Relaxed structures from a DFT study of these cases:
- a 2-atom W cluster on Ru(0001), with a full layer of H in fcc hollows
- a single W adatom on Ru(0001), with a full layer of H in fcc hollows
- a 3-atom W cluster on Ru(0001), with a full layer of H in fcc hollows

They can include metastable forms and reference structures, such as a clean host or a free molecule. Learned potentials proposed many of the starting structures, and made any amorphous part.

A slab (H16Ru64W), relaxed in r2SCAN+rVV10 with the first 32 atoms held:
81
Lattice="10.788 0 0 -5.394 9.3427 0 0 0 25.9" pbc="T T F"
Ru -0.002 1.559 2
Ru 2.695 1.559 2
Ru 5.392 1.559 2
Ru 8.089 1.559 2
Ru -1.35 3.894 2
Ru 1.347 3.894 2
Ru 4.044 3.894 2
Ru 6.741 3.894 2
Ru -2.699 6.23 2
Ru -0.002 6.23 2
Ru 2.695 6.23 2
Ru 5.392 6.23 2
Ru -4.047 8.566 2
Ru -1.35 8.566 2
Ru 1.347 8.566 2
Ru 4.044 8.566 2
Ru 1.347 0.78 4.126
Ru 4.044 0.78 4.126
Ru 6.741 0.78 4.126
Ru 9.438 0.78 4.126
Ru -0.002 3.116 4.126
Ru 2.695 3.116 4.126
Ru 5.392 3.116 4.126
Ru 8.089 3.116 4.126
Ru -1.35 5.452 4.126
Ru 1.347 5.452 4.126
Ru 4.044 5.452 4.126
Ru 6.741 5.452 4.126
Ru -2.699 7.787 4.126
Ru -0.002 7.787 4.126
Ru 2.695 7.787 4.126
Ru 5.392 7.787 4.126
Ru -0.004 1.553 6.23
Ru 2.685 1.562 6.22
Ru 5.394 1.556 6.235
Ru 8.09 1.56 6.241
Ru -1.358 3.897 6.249
Ru 1.352 3.897 6.24
Ru 4.047 3.892 6.229
Ru 6.739 3.894 6.236
Ru -2.695 6.246 6.244
Ru -0.014 6.216 6.188
Ru 2.695 6.234 6.227
Ru 5.397 6.234 6.226
Ru -1.347 8.566 6.219
Ru 1.347 8.576 6.208
Ru 4.042 8.564 6.241
Ru -4.032 8.561 6.257
Ru 1.311 0.799 8.333
Ru 9.444 0.778 8.339
Ru 0.006 3.113 8.343
Ru 2.693 3.113 8.346
Ru 8.091 3.116 8.344
Ru 5.399 3.151 8.346
Ru -1.339 5.437 8.316
Ru 6.736 5.45 8.342
Ru 1.338 5.46 8.321
Ru 4.023 5.463 8.338
Ru 0.121 7.694 8.322
Ru 2.713 7.769 8.32
Ru 4.044 0.887 8.361
Ru 5.401 7.789 8.352
Ru 6.688 0.752 8.48
Ru -2.698 7.753 8.523
H 8.082 0.032 9.367
H 2.719 0.086 9.415
H 6.767 2.32 9.381
H 9.429 2.342 9.375
H 1.347 2.358 9.394
H 4.065 2.37 9.42
H 0.001 4.686 9.375
H 2.691 4.694 9.366
H 5.391 4.678 9.376
H 8.086 4.678 9.365
H 4.027 6.993 9.382
H 6.673 6.99 9.403
H 5.394 9.328 9.392
H 6.178 0.459 10.094
W -0.803 8.618 10.133
H -2.296 7.417 10.194
H 0.181 8.437 11.564

A slab (H16Ru64W), relaxed in r2SCAN+rVV10 with the first 32 atoms held:
81
Lattice="10.788 0 0 -5.394 9.3427 0 0 0 25.9" pbc="T T F"
Ru -0.002 1.559 2
Ru 2.695 1.559 2
Ru 5.392 1.559 2
Ru 8.089 1.559 2
Ru -1.35 3.894 2
Ru 1.347 3.894 2
Ru 4.044 3.894 2
Ru 6.741 3.894 2
Ru -2.699 6.23 2
Ru -0.002 6.23 2
Ru 2.695 6.23 2
Ru 5.392 6.23 2
Ru -4.047 8.566 2
Ru -1.35 8.566 2
Ru 1.347 8.566 2
Ru 4.044 8.566 2
Ru 1.347 0.78 4.126
Ru 4.044 0.78 4.126
Ru 6.741 0.78 4.126
Ru 9.438 0.78 4.126
Ru -0.002 3.116 4.126
Ru 2.695 3.116 4.126
Ru 5.392 3.116 4.126
Ru 8.089 3.116 4.126
Ru -1.35 5.452 4.126
Ru 1.347 5.452 4.126
Ru 4.044 5.452 4.126
Ru 6.741 5.452 4.126
Ru -2.699 7.787 4.126
Ru -0.002 7.787 4.126
Ru 2.695 7.787 4.126
Ru 5.392 7.787 4.126
Ru -0.008 1.555 6.218
Ru 2.682 1.566 6.207
Ru 5.396 1.552 6.236
Ru -1.358 3.898 6.245
Ru 1.352 3.893 6.227
Ru 4.049 3.891 6.231
Ru 6.741 3.894 6.234
Ru -2.692 6.246 6.247
Ru -0.006 6.213 6.196
Ru 2.696 6.235 6.229
Ru 5.399 6.234 6.227
Ru -1.347 8.567 6.224
Ru 1.351 8.575 6.217
Ru 4.047 8.567 6.236
Ru 8.082 1.556 6.255
Ru -4.028 8.563 6.259
Ru 1.311 0.809 8.333
Ru 9.442 0.777 8.338
Ru 0.006 3.113 8.334
Ru 2.694 3.127 8.343
Ru 5.4 3.148 8.346
Ru 8.093 3.119 8.341
Ru -1.342 5.426 8.307
Ru 1.344 5.439 8.345
Ru 4.051 5.452 8.33
Ru 6.753 5.466 8.344
Ru 0.119 7.699 8.335
Ru 2.741 7.777 8.341
Ru 5.411 7.783 8.346
Ru 4.026 0.902 8.368
Ru 6.713 0.762 8.497
Ru -2.705 7.755 8.531
H 8.122 0.022 9.389
H 2.548 0.076 9.433
H 6.769 2.345 9.388
H 9.434 2.338 9.369
H 1.352 2.355 9.392
H 4.053 2.414 9.422
H -2.704 4.688 9.373
H 0.012 4.668 9.381
H 2.693 4.674 9.37
H 5.408 4.674 9.377
H 1.397 6.956 9.426
H 4.05 7.012 9.382
H 6.656 6.967 9.424
H -5.381 9.337 9.383
W -0.872 8.742 10.056
H 6.178 0.425 10.184
H -2.248 7.499 10.285

A slab (H16Ru64W), relaxed in RPBE with the first 32 atoms held:
81
Lattice="10.788 0 0 -5.394 9.3427 0 0 0 25.9" pbc="T T F"
Ru -0.002 1.559 2
Ru 2.695 1.559 2
Ru 5.392 1.559 2
Ru 8.089 1.559 2
Ru -1.35 3.894 2
Ru 1.347 3.894 2
Ru 4.044 3.894 2
Ru 6.741 3.894 2
Ru -2.699 6.23 2
Ru -0.002 6.23 2
Ru 2.695 6.23 2
Ru 5.392 6.23 2
Ru -4.047 8.566 2
Ru -1.35 8.566 2
Ru 1.347 8.566 2
Ru 4.044 8.566 2
Ru 1.347 0.78 4.126
Ru 4.044 0.78 4.126
Ru 6.741 0.78 4.126
Ru 9.438 0.78 4.126
Ru -0.002 3.116 4.126
Ru 2.695 3.116 4.126
Ru 5.392 3.116 4.126
Ru 8.089 3.116 4.126
Ru -1.35 5.452 4.126
Ru 1.347 5.452 4.126
Ru 4.044 5.452 4.126
Ru 6.741 5.452 4.126
Ru -2.699 7.787 4.126
Ru -0.002 7.787 4.126
Ru 2.695 7.787 4.126
Ru 5.392 7.787 4.126
Ru -0.011 6.221 6.237
Ru -0.003 1.553 6.28
Ru 2.688 1.561 6.267
Ru 5.395 1.554 6.286
Ru 8.089 1.559 6.291
Ru -1.357 3.898 6.299
Ru 1.352 3.896 6.288
Ru 4.048 3.891 6.277
Ru 6.739 3.894 6.285
Ru -2.695 6.247 6.293
Ru 2.695 6.235 6.275
Ru 5.397 6.234 6.273
Ru -4.031 8.56 6.31
Ru -1.348 8.566 6.262
Ru 1.347 8.574 6.258
Ru 4.043 8.565 6.29
Ru 1.319 0.796 8.424
Ru 9.443 0.778 8.43
Ru 0.006 3.114 8.437
Ru 2.694 3.113 8.437
Ru 5.4 3.147 8.437
Ru 8.091 3.115 8.435
Ru -1.34 5.442 8.405
Ru 1.34 5.463 8.409
Ru 4.024 5.461 8.43
Ru 6.737 5.451 8.433
Ru 0.104 7.707 8.428
Ru 2.709 7.771 8.407
Ru 5.4 7.787 8.444
Ru 4.047 0.869 8.459
Ru 6.697 0.755 8.601
Ru -2.7 7.756 8.646
H 8.094 0.025 9.496
H 6.769 2.33 9.509
H 9.43 2.343 9.486
H 1.347 2.359 9.502
H 4.064 2.362 9.523
H 0.004 4.691 9.482
H 2.69 4.694 9.476
H 5.391 4.676 9.486
H 8.086 4.678 9.474
H 4.022 6.992 9.49
H 6.665 6.983 9.528
H 5.395 9.329 9.497
H 2.719 0.093 9.556
H 6.199 0.462 10.237
H -2.301 7.421 10.336
W -0.799 8.625 10.295
H 0.203 8.456 11.738

A slab (H16Ru64W), relaxed in PBEsol with the first 32 atoms held:
81
Lattice="10.788 0 0 -5.394 9.3427 0 0 0 25.9" pbc="T T F"
Ru -0.002 1.559 2
Ru 2.695 1.559 2
Ru 5.392 1.559 2
Ru 8.089 1.559 2
Ru -1.35 3.894 2
Ru 1.347 3.894 2
Ru 4.044 3.894 2
Ru 6.741 3.894 2
Ru -2.699 6.23 2
Ru -0.002 6.23 2
Ru 2.695 6.23 2
Ru 5.392 6.23 2
Ru -4.047 8.566 2
Ru -1.35 8.566 2
Ru 1.347 8.566 2
Ru 4.044 8.566 2
Ru 1.347 0.78 4.126
Ru 4.044 0.78 4.126
Ru 6.741 0.78 4.126
Ru 9.438 0.78 4.126
Ru -0.002 3.116 4.126
Ru 2.695 3.116 4.126
Ru 5.392 3.116 4.126
Ru 8.089 3.116 4.126
Ru -1.35 5.452 4.126
Ru 1.347 5.452 4.126
Ru 4.044 5.452 4.126
Ru 6.741 5.452 4.126
Ru -2.699 7.787 4.126
Ru -0.002 7.787 4.126
Ru 2.695 7.787 4.126
Ru 5.392 7.787 4.126
Ru -0.004 1.554 6.223
Ru 2.685 1.563 6.213
Ru 5.393 1.557 6.229
Ru 8.091 1.56 6.233
Ru -1.358 3.898 6.24
Ru 1.352 3.896 6.23
Ru 4.047 3.893 6.222
Ru 6.74 3.894 6.229
Ru -2.693 6.244 6.237
Ru -0.012 6.217 6.188
Ru 2.696 6.234 6.219
Ru 5.398 6.234 6.219
Ru -4.034 8.563 6.247
Ru -1.345 8.566 6.216
Ru 1.348 8.573 6.206
Ru 4.044 8.564 6.233
Ru 1.314 0.8 8.321
Ru 9.443 0.776 8.326
Ru 4.043 0.889 8.347
Ru 0.006 3.114 8.328
Ru 2.693 3.114 8.332
Ru 8.089 3.115 8.331
Ru 5.401 3.151 8.334
Ru -1.338 5.438 8.309
Ru 6.738 5.449 8.329
Ru 1.342 5.458 8.307
Ru 4.026 5.462 8.323
Ru 0.125 7.692 8.314
Ru 2.716 7.768 8.307
Ru 5.402 7.788 8.337
Ru 6.692 0.752 8.444
Ru -2.702 7.756 8.479
H 8.076 0.026 9.357
H 2.703 0.074 9.402
H 6.759 2.312 9.373
H 9.431 2.341 9.358
H 1.345 2.358 9.378
H 4.063 2.377 9.409
H 0.006 4.686 9.363
H 2.693 4.691 9.354
H 5.391 4.681 9.364
H 8.086 4.675 9.354
H 4.031 6.994 9.369
H 6.69 6.992 9.394
H 5.392 9.331 9.375
H 6.216 0.431 10.071
H -2.283 7.396 10.135
W -0.813 8.642 10.115
H 0.238 8.55 11.514

A slab (H16Ru64W2), relaxed in r2SCAN+rVV10 with the first 32 atoms held:
82
Lattice="10.788 0 0 -5.394 9.3427 0 0 0 25.9" pbc="T T F"
Ru -0.002 1.559 2
Ru 2.695 1.559 2
Ru 5.392 1.559 2
Ru 8.089 1.559 2
Ru -1.35 3.894 2
Ru 1.347 3.894 2
Ru 4.044 3.894 2
Ru 6.741 3.894 2
Ru -2.699 6.23 2
Ru -0.002 6.23 2
Ru 2.695 6.23 2
Ru 5.392 6.23 2
Ru -4.047 8.566 2
Ru -1.35 8.566 2
Ru 1.347 8.566 2
Ru 4.044 8.566 2
Ru 1.347 0.78 4.126
Ru 4.044 0.78 4.126
Ru 6.741 0.78 4.126
Ru 9.438 0.78 4.126
Ru -0.002 3.116 4.126
Ru 2.695 3.116 4.126
Ru 5.392 3.116 4.126
Ru 8.089 3.116 4.126
Ru -1.35 5.452 4.126
Ru 1.347 5.452 4.126
Ru 4.044 5.452 4.126
Ru 6.741 5.452 4.126
Ru -2.699 7.787 4.126
Ru -0.002 7.787 4.126
Ru 2.695 7.787 4.126
Ru 5.392 7.787 4.126
Ru 8.091 1.542 6.213
Ru -0.006 1.56 6.239
Ru 2.712 1.553 6.235
Ru 5.392 1.558 6.228
Ru -1.351 3.898 6.232
Ru 4.028 3.905 6.187
Ru 6.751 3.906 6.214
Ru -2.704 6.224 6.231
Ru -0.003 6.232 6.25
Ru 2.696 6.233 6.248
Ru 5.392 6.236 6.201
Ru -4.043 8.562 6.224
Ru 1.339 8.563 6.22
Ru 4.045 8.57 6.237
Ru 1.351 3.888 6.258
Ru -1.345 8.58 6.263
Ru 1.346 0.774 8.327
Ru 2.715 3.135 8.321
Ru 5.358 3.174 8.268
Ru -1.354 5.446 8.349
Ru 4.067 5.425 8.312
Ru 0.011 7.755 8.344
Ru 2.692 7.791 8.347
Ru 5.4 7.768 8.341
Ru 6.798 0.747 8.419
Ru 9.448 0.785 8.362
Ru 0.003 3.121 8.354
Ru 8.15 3.089 8.405
Ru 1.347 5.461 8.352
Ru 6.731 5.519 8.39
Ru -2.704 7.776 8.354
Ru 4.013 0.826 8.512
H 8.127 0.009 9.432
H -1.32 2.31 9.43
H 1.358 2.349 9.354
H -0.015 4.669 9.388
H 2.712 4.661 9.373
H -1.356 6.997 9.385
H 1.376 7 9.404
H 4.039 7.002 9.35
H -2.716 9.296 9.391
H 0.027 9.317 9.446
H 5.386 9.341 9.362
H 6.726 6.971 9.463
H 3.869 1.504 10.123
W 5.74 1.966 10.281
W 7.169 4.072 10.322
H 7.271 2.303 11.212
H 5.626 3.571 11.251
H -2.508 4.513 11.595

A slab (H16Ru64W2), relaxed in r2SCAN+rVV10 with the first 32 atoms held:
82
Lattice="10.788 0 0 -5.394 9.3427 0 0 0 25.9" pbc="T T F"
Ru -0.002 1.559 2
Ru 2.695 1.559 2
Ru 5.392 1.559 2
Ru 8.089 1.559 2
Ru -1.35 3.894 2
Ru 1.347 3.894 2
Ru 4.044 3.894 2
Ru 6.741 3.894 2
Ru -2.699 6.23 2
Ru -0.002 6.23 2
Ru 2.695 6.23 2
Ru 5.392 6.23 2
Ru -4.047 8.566 2
Ru -1.35 8.566 2
Ru 1.347 8.566 2
Ru 4.044 8.566 2
Ru 1.347 0.78 4.126
Ru 4.044 0.78 4.126
Ru 6.741 0.78 4.126
Ru 9.438 0.78 4.126
Ru -0.002 3.116 4.126
Ru 2.695 3.116 4.126
Ru 5.392 3.116 4.126
Ru 8.089 3.116 4.126
Ru -1.35 5.452 4.126
Ru 1.347 5.452 4.126
Ru 4.044 5.452 4.126
Ru 6.741 5.452 4.126
Ru -2.699 7.787 4.126
Ru -0.002 7.787 4.126
Ru 2.695 7.787 4.126
Ru 5.392 7.787 4.126
Ru 8.09 1.537 6.199
Ru -0.005 1.57 6.244
Ru 2.691 1.564 6.228
Ru 5.389 1.557 6.239
Ru -1.329 3.909 6.194
Ru 4.032 3.899 6.198
Ru 6.733 3.902 6.217
Ru 0.007 6.234 6.217
Ru 2.702 6.229 6.24
Ru 5.401 6.223 6.247
Ru -4.048 8.566 6.233
Ru -1.351 8.564 6.235
Ru 1.338 8.572 6.229
Ru 1.327 3.889 6.268
Ru -2.703 6.213 6.259
Ru 4.043 8.576 6.253
Ru 1.341 0.779 8.341
Ru 4.03 0.772 8.343
Ru 9.43 0.761 8.317
Ru 8.078 3.041 8.296
Ru 2.711 3.119 8.339
Ru 5.343 3.095 8.34
Ru 1.369 5.475 8.344
Ru 4.023 5.465 8.319
Ru 0.004 7.797 8.344
Ru 2.68 7.789 8.343
Ru 5.397 7.776 8.349
Ru 6.749 0.827 8.392
Ru 6.739 5.427 8.402
Ru -1.367 5.515 8.393
Ru -2.72 7.801 8.357
Ru -0.033 3.083 8.494
H 0.001 0.001 9.37
H 5.409 0.023 9.379
H 8.059 0.011 9.389
H 1.4 2.336 9.373
H 4.057 2.322 9.406
H 0.082 4.724 9.395
H 2.685 4.666 9.388
H -1.361 7.043 9.403
H 1.34 7.023 9.401
H 4.046 7.019 9.372
H 6.736 6.978 9.397
H -2.704 9.34 9.386
H 5.655 4.508 9.656
H -0.547 2.749 10.177
W -1.785 4.134 10.327
W 6.855 3.061 10.367
H 7.054 1.762 11.502
H 7.725 4.2 11.67

A slab (H16Ru64W2), relaxed in RPBE with the first 32 atoms held:
82
Lattice="10.788 0 0 -5.394 9.3427 0 0 0 25.9" pbc="T T F"
Ru -0.002 1.559 2
Ru 2.695 1.559 2
Ru 5.392 1.559 2
Ru 8.089 1.559 2
Ru -1.35 3.894 2
Ru 1.347 3.894 2
Ru 4.044 3.894 2
Ru 6.741 3.894 2
Ru -2.699 6.23 2
Ru -0.002 6.23 2
Ru 2.695 6.23 2
Ru 5.392 6.23 2
Ru -4.047 8.566 2
Ru -1.35 8.566 2
Ru 1.347 8.566 2
Ru 4.044 8.566 2
Ru 1.347 0.78 4.126
Ru 4.044 0.78 4.126
Ru 6.741 0.78 4.126
Ru 9.438 0.78 4.126
Ru -0.002 3.116 4.126
Ru 2.695 3.116 4.126
Ru 5.392 3.116 4.126
Ru 8.089 3.116 4.126
Ru -1.35 5.452 4.126
Ru 1.347 5.452 4.126
Ru 4.044 5.452 4.126
Ru 6.741 5.452 4.126
Ru -2.699 7.787 4.126
Ru -0.002 7.787 4.126
Ru 2.695 7.787 4.126
Ru 5.392 7.787 4.126
Ru 4.033 3.903 6.236
Ru 5.393 6.235 6.245
Ru 8.089 1.545 6.262
Ru -0.005 1.56 6.286
Ru 2.712 1.553 6.282
Ru 5.393 1.56 6.278
Ru -1.352 3.896 6.283
Ru 1.351 3.887 6.307
Ru 6.75 3.904 6.263
Ru -2.704 6.224 6.28
Ru -0.003 6.234 6.299
Ru 2.696 6.233 6.295
Ru -4.043 8.562 6.27
Ru -1.345 8.582 6.314
Ru 1.34 8.566 6.269
Ru 4.045 8.57 6.283
Ru 1.349 0.774 8.418
Ru 0.005 3.12 8.445
Ru 2.716 3.132 8.409
Ru 5.366 3.167 8.374
Ru -1.356 5.445 8.444
Ru 4.068 5.426 8.4
Ru 1.348 5.46 8.445
Ru -2.704 7.779 8.445
Ru 0.009 7.762 8.435
Ru 2.694 7.79 8.438
Ru 5.399 7.769 8.431
Ru 6.791 0.749 8.527
Ru 9.448 0.785 8.452
Ru 8.141 3.096 8.519
Ru 6.733 5.509 8.496
Ru 4.015 0.821 8.629
H 8.132 0.006 9.543
H -1.314 2.307 9.541
H 1.358 2.346 9.464
H -0.014 4.668 9.498
H 2.714 4.66 9.48
H -1.356 6.998 9.493
H 1.377 7 9.51
H 4.041 7.001 9.463
H -2.728 9.291 9.517
H 5.388 9.341 9.472
H 6.724 6.972 9.569
H 0.035 9.309 9.587
H 3.867 1.494 10.262
W 5.739 1.965 10.437
W 7.181 4.085 10.486
H 7.275 2.308 11.385
H 5.618 3.587 11.407
H -2.512 4.533 11.788

A slab (H16Ru64W2), relaxed in PBEsol with the first 32 atoms held:
82
Lattice="10.788 0 0 -5.394 9.3427 0 0 0 25.9" pbc="T T F"
Ru -0.002 1.559 2
Ru 2.695 1.559 2
Ru 5.392 1.559 2
Ru 8.089 1.559 2
Ru -1.35 3.894 2
Ru 1.347 3.894 2
Ru 4.044 3.894 2
Ru 6.741 3.894 2
Ru -2.699 6.23 2
Ru -0.002 6.23 2
Ru 2.695 6.23 2
Ru 5.392 6.23 2
Ru -4.047 8.566 2
Ru -1.35 8.566 2
Ru 1.347 8.566 2
Ru 4.044 8.566 2
Ru 1.347 0.78 4.126
Ru 4.044 0.78 4.126
Ru 6.741 0.78 4.126
Ru 9.438 0.78 4.126
Ru -0.002 3.116 4.126
Ru 2.695 3.116 4.126
Ru 5.392 3.116 4.126
Ru 8.089 3.116 4.126
Ru -1.35 5.452 4.126
Ru 1.347 5.452 4.126
Ru 4.044 5.452 4.126
Ru 6.741 5.452 4.126
Ru -2.699 7.787 4.126
Ru -0.002 7.787 4.126
Ru 2.695 7.787 4.126
Ru 5.392 7.787 4.126
Ru 8.089 1.542 6.209
Ru -0.005 1.56 6.229
Ru 2.711 1.555 6.229
Ru 5.394 1.559 6.223
Ru -1.35 3.898 6.227
Ru 1.352 3.887 6.247
Ru 4.028 3.905 6.185
Ru 6.751 3.904 6.21
Ru -2.702 6.224 6.225
Ru -0.004 6.232 6.24
Ru 2.696 6.233 6.237
Ru 5.39 6.236 6.197
Ru -4.043 8.562 6.217
Ru 1.339 8.563 6.216
Ru 4.046 8.569 6.227
Ru -1.344 8.578 6.252
Ru 1.347 0.774 8.316
Ru 9.449 0.784 8.345
Ru 0.005 3.119 8.338
Ru 2.713 3.136 8.312
Ru 5.355 3.179 8.264
Ru -1.356 5.446 8.342
Ru 4.065 5.428 8.302
Ru 1.347 5.458 8.336
Ru -2.703 7.78 8.341
Ru 0.009 7.755 8.333
Ru 2.693 7.79 8.333
Ru 5.399 7.769 8.327
Ru 6.798 0.741 8.402
Ru 8.152 3.085 8.385
Ru 6.732 5.522 8.366
Ru 4.017 0.82 8.474
H 1.357 2.345 9.344
H 4.04 7.002 9.34
H 8.134 0.005 9.42
H -1.315 2.308 9.418
H -0.013 4.666 9.375
H 2.709 4.665 9.361
H -1.358 6.998 9.373
H 1.375 6.998 9.386
H 6.727 6.982 9.441
H -2.714 9.305 9.382
H 0.022 9.311 9.434
H 5.388 9.341 9.35
H 3.849 1.516 10.069
W 5.731 1.957 10.258
W 7.172 4.065 10.298
H 7.285 2.321 11.167
H 5.643 3.553 11.24
H -2.46 4.453 11.553

A slab (H16Ru64W3), relaxed in r2SCAN+rVV10 with the first 32 atoms held:
83
Lattice="10.788 0 0 -5.394 9.3427 0 0 0 25.9" pbc="T T F"
Ru -0.002 1.559 2
Ru 2.695 1.559 2
Ru 5.392 1.559 2
Ru 8.089 1.559 2
Ru -1.35 3.894 2
Ru 1.347 3.894 2
Ru 4.044 3.894 2
Ru 6.741 3.894 2
Ru -2.699 6.23 2
Ru -0.002 6.23 2
Ru 2.695 6.23 2
Ru 5.392 6.23 2
Ru -4.047 8.566 2
Ru -1.35 8.566 2
Ru 1.347 8.566 2
Ru 4.044 8.566 2
Ru 1.347 0.78 4.126
Ru 4.044 0.78 4.126
Ru 6.741 0.78 4.126
Ru 9.438 0.78 4.126
Ru -0.002 3.116 4.126
Ru 2.695 3.116 4.126
Ru 5.392 3.116 4.126
Ru 8.089 3.116 4.126
Ru -1.35 5.452 4.126
Ru 1.347 5.452 4.126
Ru 4.044 5.452 4.126
Ru 6.741 5.452 4.126
Ru -2.699 7.787 4.126
Ru -0.002 7.787 4.126
Ru 2.695 7.787 4.126
Ru 5.392 7.787 4.126
Ru 2.685 1.554 6.249
Ru 5.406 1.567 6.199
Ru 8.089 1.559 6.25
Ru -1.352 3.878 6.199
Ru 1.345 3.893 6.237
Ru 4.045 3.896 6.237
Ru -2.703 6.212 6.205
Ru -0.003 6.242 6.249
Ru 2.692 6.232 6.237
Ru 5.401 6.226 6.249
Ru -4.063 8.579 6.205
Ru -1.333 8.573 6.205
Ru 4.029 8.575 6.199
Ru 0.009 1.55 6.25
Ru 6.742 3.909 6.251
Ru 1.332 8.562 6.251
Ru 4.04 0.813 8.315
Ru 6.755 0.785 8.346
Ru 9.426 0.792 8.347
Ru -0.005 3.115 8.338
Ru 5.393 3.116 8.338
Ru 8.084 3.102 8.346
Ru -1.322 5.439 8.315
Ru -2.7 7.787 8.327
Ru 2.694 7.79 8.338
Ru 5.365 7.769 8.315
Ru 1.372 0.742 8.442
Ru 2.685 3.129 8.351
Ru 4.037 5.438 8.351
Ru 1.361 5.454 8.352
Ru 6.76 5.494 8.443
Ru -0.05 7.784 8.442
H 8.081 0.004 9.392
H 1.331 2.308 9.387
H 4.03 2.292 9.391
H 6.744 2.344 9.392
H 9.439 2.331 9.392
H -0.036 4.707 9.391
H 2.694 4.674 9.4
H 5.424 4.676 9.388
H 1.327 7.037 9.388
H 4.089 7.021 9.391
H -2.709 4.739 9.474
H -5.334 9.322 9.474
H -0.056 9.303 9.475
W -2.046 6.54 10.48
W -4.108 7.846 10.481
W -1.946 8.979 10.481
H -3.574 6.483 11.654
H -1.131 7.684 11.653
H -3.393 9.198 11.654

A slab (H16Ru64W3), relaxed in RPBE with the first 32 atoms held:
83
Lattice="10.788 0 0 -5.394 9.3427 0 0 0 25.9" pbc="T T F"
Ru -0.002 1.559 2
Ru 2.695 1.559 2
Ru 5.392 1.559 2
Ru 8.089 1.559 2
Ru -1.35 3.894 2
Ru 1.347 3.894 2
Ru 4.044 3.894 2
Ru 6.741 3.894 2
Ru -2.699 6.23 2
Ru -0.002 6.23 2
Ru 2.695 6.23 2
Ru 5.392 6.23 2
Ru -4.047 8.566 2
Ru -1.35 8.566 2
Ru 1.347 8.566 2
Ru 4.044 8.566 2
Ru 1.347 0.78 4.126
Ru 4.044 0.78 4.126
Ru 6.741 0.78 4.126
Ru 9.438 0.78 4.126
Ru -0.002 3.116 4.126
Ru 2.695 3.116 4.126
Ru 5.392 3.116 4.126
Ru 8.089 3.116 4.126
Ru -1.35 5.452 4.126
Ru 1.347 5.452 4.126
Ru 4.044 5.452 4.126
Ru 6.741 5.452 4.126
Ru -2.699 7.787 4.126
Ru -0.002 7.787 4.126
Ru 2.695 7.787 4.126
Ru 5.392 7.787 4.126
Ru 5.406 1.566 6.243
Ru -1.35 3.879 6.243
Ru 4.031 8.573 6.243
Ru 0.01 1.55 6.297
Ru 2.688 1.552 6.3
Ru 8.09 1.559 6.298
Ru 1.348 3.892 6.284
Ru 4.045 3.896 6.284
Ru 6.743 3.908 6.297
Ru -2.701 6.216 6.257
Ru -0.003 6.24 6.3
Ru 2.694 6.231 6.284
Ru 5.402 6.226 6.3
Ru -4.058 8.575 6.257
Ru -1.336 8.57 6.257
Ru 1.334 8.56 6.297
Ru 4.044 0.809 8.407
Ru 6.753 0.783 8.437
Ru 9.43 0.789 8.437
Ru -0.001 3.113 8.428
Ru 2.687 3.126 8.444
Ru 5.395 3.117 8.428
Ru 8.086 3.104 8.437
Ru -1.325 5.437 8.407
Ru 4.04 5.439 8.444
Ru 1.36 5.453 8.444
Ru -2.698 7.787 8.447
Ru 2.693 7.788 8.428
Ru 5.368 7.772 8.407
Ru 1.371 0.747 8.548
Ru 6.758 5.489 8.548
Ru -0.042 7.783 8.548
H 8.082 0.003 9.498
H 1.334 2.315 9.508
H 4.032 2.289 9.5
H 6.746 2.343 9.498
H 9.44 2.329 9.498
H -0.036 4.707 9.5
H 2.695 4.673 9.507
H 5.418 4.673 9.508
H 1.335 7.03 9.508
H 4.092 7.022 9.5
H -2.704 4.736 9.597
H -5.338 9.318 9.597
H -0.054 9.307 9.598
W -2.03 6.532 10.627
W -4.119 7.836 10.626
W -1.946 8.993 10.626
H -3.568 6.466 11.809
H -1.117 7.694 11.807
H -3.407 9.198 11.81

A slab (H16Ru64W3), relaxed in PBEsol with the first 32 atoms held:
83
Lattice="10.788 0 0 -5.394 9.3427 0 0 0 25.9" pbc="T T F"
Ru -0.002 1.559 2
Ru 2.695 1.559 2
Ru 5.392 1.559 2
Ru 8.089 1.559 2
Ru -1.35 3.894 2
Ru 1.347 3.894 2
Ru 4.044 3.894 2
Ru 6.741 3.894 2
Ru -2.699 6.23 2
Ru -0.002 6.23 2
Ru 2.695 6.23 2
Ru 5.392 6.23 2
Ru -4.047 8.566 2
Ru -1.35 8.566 2
Ru 1.347 8.566 2
Ru 4.044 8.566 2
Ru 1.347 0.78 4.126
Ru 4.044 0.78 4.126
Ru 6.741 0.78 4.126
Ru 9.438 0.78 4.126
Ru -0.002 3.116 4.126
Ru 2.695 3.116 4.126
Ru 5.392 3.116 4.126
Ru 8.089 3.116 4.126
Ru -1.35 5.452 4.126
Ru 1.347 5.452 4.126
Ru 4.044 5.452 4.126
Ru 6.741 5.452 4.126
Ru -2.699 7.787 4.126
Ru -0.002 7.787 4.126
Ru 2.695 7.787 4.126
Ru 5.392 7.787 4.126
Ru 0.009 1.55 6.242
Ru 2.686 1.553 6.24
Ru 5.408 1.567 6.194
Ru 8.089 1.559 6.237
Ru -1.351 3.877 6.194
Ru 1.346 3.892 6.229
Ru 4.046 3.895 6.229
Ru 6.743 3.908 6.242
Ru -2.701 6.212 6.2
Ru -0.002 6.242 6.241
Ru 2.694 6.232 6.229
Ru 5.402 6.224 6.241
Ru -4.061 8.577 6.2
Ru -1.333 8.572 6.2
Ru 1.334 8.561 6.242
Ru 4.029 8.575 6.194
Ru 4.044 0.814 8.3
Ru 6.754 0.784 8.335
Ru 9.428 0.79 8.335
Ru -0.001 3.114 8.326
Ru 2.687 3.127 8.338
Ru 5.394 3.117 8.326
Ru 8.086 3.103 8.335
Ru -1.321 5.435 8.3
Ru 4.038 5.438 8.339
Ru 1.361 5.453 8.338
Ru -2.699 7.787 8.314
Ru 2.694 7.788 8.326
Ru 5.364 7.77 8.3
Ru 1.374 0.741 8.425
Ru 6.762 5.495 8.425
Ru -0.05 7.783 8.426
H 8.082 0.003 9.376
H 1.336 2.312 9.375
H 4.031 2.3 9.377
H 6.745 2.343 9.376
H 9.44 2.331 9.376
H -0.027 4.703 9.377
H 2.696 4.673 9.383
H 5.42 4.677 9.375
H 1.33 7.03 9.375
H 4.083 7.016 9.377
H -2.702 4.72 9.454
H -5.353 9.324 9.454
H -0.041 9.317 9.454
W -2.045 6.536 10.46
W -4.109 7.847 10.461
W -1.942 8.979 10.46
H -3.565 6.479 11.626
H -1.133 7.691 11.626
H -3.398 9.192 11.626
